Relaxed crystal structures

ScAu2In (P4/mmm), relaxed in r2SCAN:
{"group": "P4/mmm", "cell": {"a": 3.481, "c": 6.517}, "sites": [["Sc", "1a", 0, 0, 0], ["Au", "2h", 0.5, 0.5, 0.2279], ["In", "1b", 0, 0, 0.5]]}

ScAu2In (P2/m), relaxed in r2SCAN:
{"group": "P2/m", "cell": {"a": 3.462, "b": 3.481, "c": 6.59, "beta": 93.31}, "sites": [["Sc", "1a", 0, 0, 0], ["Au", "2n", 0.5312, 0.5, 0.2268], ["In", "1c", 0, 0, 0.5]]}

ScAu2Ga (P4/mmm), relaxed in r2SCAN:
{"group": "P4/mmm", "cell": {"a": 3.472, "c": 6.073}, "sites": [["Sc", "1a", 0, 0, 0], ["Au", "2h", 0.5, 0.5, 0.2461], ["Ga", "1b", 0, 0, 0.5]]}

ScAu2Al (P63/mmc), relaxed in revTPSS:
{"group": "P6_3/mmc", "cell": {"a": 4.412, "c": 8.572}, "sites": [["Sc", "2c", "1/3", "2/3", 0.25], ["Au", "4f", "1/3", "2/3", 0.5858], ["Al", "2a", 0, 0, 0]]}

ScAu2Al (Fm-3m), relaxed in revTPSS:
{"group": "Fm-3m", "cell": {"a": 6.519}, "sites": [["Sc", "4a", 0, 0, 0], ["Au", "8c", 0.25, 0.25, 0.25], ["Al", "4b", 0.5, 0.5, 0.5]]}

ScCu2Ga (P4/mmm), relaxed in r2SCAN:
{"group": "P4/mmm", "cell": {"a": 3.176, "c": 5.985}, "sites": [["Sc", "1a", 0, 0, 0], ["Cu", "2h", 0.5, 0.5, 0.2703], ["Ga", "1b", 0, 0, 0.5]]}

ScAu2Ga (Amm2), relaxed in r2SCAN:
{"group": "Amm2", "cell": {"a": 3.662, "b": 3.317, "c": 12.321}, "sites": [["Sc", "2a", 0, 0, 0], ["Au", "2b", 0.5, 0, 0.3875], ["Au", "2b", 0.5, 0, 0.6311], ["Ga", "2a", 0, 0, 0.2379]]}

ScAu2Al (Cmcm), relaxed in r2SCAN:
{"group": "Cmcm", "cell": {"a": 3.473, "b": 11.665, "c": 7.178}, "sites": [["Sc", "4c", 0, 0.9687, 0.25], ["Au", "8f", 0, 0.6272, 0.0447], ["Al", "4c", 0, 0.2442, 0.25]]}

ScAu2Ga (Cmcm), relaxed in r2SCAN:
{"group": "Cmcm", "cell": {"a": 3.513, "b": 11.487, "c": 7.222}, "sites": [["Sc", "4c", 0, 0.9658, 0.25], ["Au", "8f", 0, 0.6244, 0.0466], ["Ga", "4c", 0, 0.2454, 0.25]]}

ScAu2Ga (P63/mmc), relaxed in r2SCAN:
{"group": "P6_3/mmc", "cell": {"a": 4.434, "c": 8.661}, "sites": [["Sc", "2c", "1/3", "2/3", 0.25], ["Au", "4f", "1/3", "2/3", 0.5891], ["Ga", "2a", 0, 0, 0]]}

YAu2Ga (Cmcm), relaxed in revTPSS:
{"group": "Cmcm", "cell": {"a": 4.11, "b": 10.303, "c": 7.233}, "sites": [["Y", "4c", 0, 0.9377, 0.25], ["Au", "8f", 0, 0.6344, 0.0526], ["Ga", "4c", 0, 0.2256, 0.25]]}

ScAu2In (Cmcm), relaxed in r2SCAN:
{"group": "Cmcm", "cell": {"a": 3.395, "b": 13.039, "c": 7.232}, "sites": [["Sc", "4c", 0, 0.9691, 0.25], ["Au", "8f", 0, 0.6085, 0.0434], ["In", "4c", 0, 0.2472, 0.25]]}
